Relaxed surfaces of YHf3N4 (Cmmm)

Miller indices refer to the conventional cell with roughly a = 9.2 Å, b = 6.5 Å, c = 3.3 Å. A slab's termination, or an adsorbate's site, needn't be the most stable one. Unless it was free, the lattice is the bulk crystal's, which may come from another functional.

A (100) slab with HfN2Y beyond the crystal's formula (Hf7N10Y3), relaxed in r2SCAN:
20
Lattice="3.2488 0 0 0 6.5292 0 0 0 24.5033" pbc="T T F"
Y 0 3.265 7.609
N 1.624 1.511 7.679
N 1.624 5.018 7.679
Hf 0 0 7.804
N 0 0 9.879
Hf 1.624 1.684 9.976
N 0 3.265 9.964
Hf 1.624 4.845 9.976
Y 0 0 12.252
N 1.624 1.732 12.252
Hf 0 3.265 12.252
N 1.624 4.797 12.252
Hf 1.624 1.684 14.527
N 0 3.265 14.539
Hf 1.624 4.845 14.527
N 0 0 14.624
Hf 0 0 16.7
N 1.624 1.511 16.824
N 1.624 5.018 16.824
Y 0 3.265 16.894

A (100) slab with Hf2N2Y2 beyond the crystal's formula (Hf14N18Y6), relaxed in r2SCAN:
38
Lattice="6.4975 0 0 3.2488 6.5292 0 0 0 24.5033" pbc="T T F"
Y 3.229 3.291 7.584
Y 6.518 3.291 7.584
N 1.624 1.519 7.67
N 8.122 5.036 7.655
N 4.873 5.052 7.684
Hf 3.289 6.507 7.785
Hf 6.457 6.507 7.785
Hf 1.624 1.686 9.94
Hf 8.122 4.842 9.946
Hf 4.873 4.861 9.949
N 3.256 6.519 9.894
N 6.491 6.519 9.894
Hf 4.873 1.682 9.991
N 3.242 3.27 9.983
N 6.504 3.27 9.983
N 1.624 1.728 12.233
Y 0 0 12.252
Y 3.249 0 12.252
N 4.873 1.739 12.253
Hf 3.243 3.265 12.252
Hf 6.503 3.265 12.252
N 4.873 4.79 12.25
N 8.122 4.801 12.27
N 3.242 3.259 14.52
N 6.504 3.259 14.52
Hf 4.873 4.847 14.512
N 3.256 0.01 14.609
N 6.491 0.01 14.609
Hf 1.624 1.688 14.557
Hf 4.873 1.669 14.554
Hf 8.122 4.843 14.563
Hf 3.289 0.022 16.718
Hf 6.457 0.022 16.718
N 1.624 1.493 16.848
N 4.873 1.478 16.82
N 8.122 5.01 16.833
Y 3.229 3.238 16.92
Y 6.518 3.238 16.92
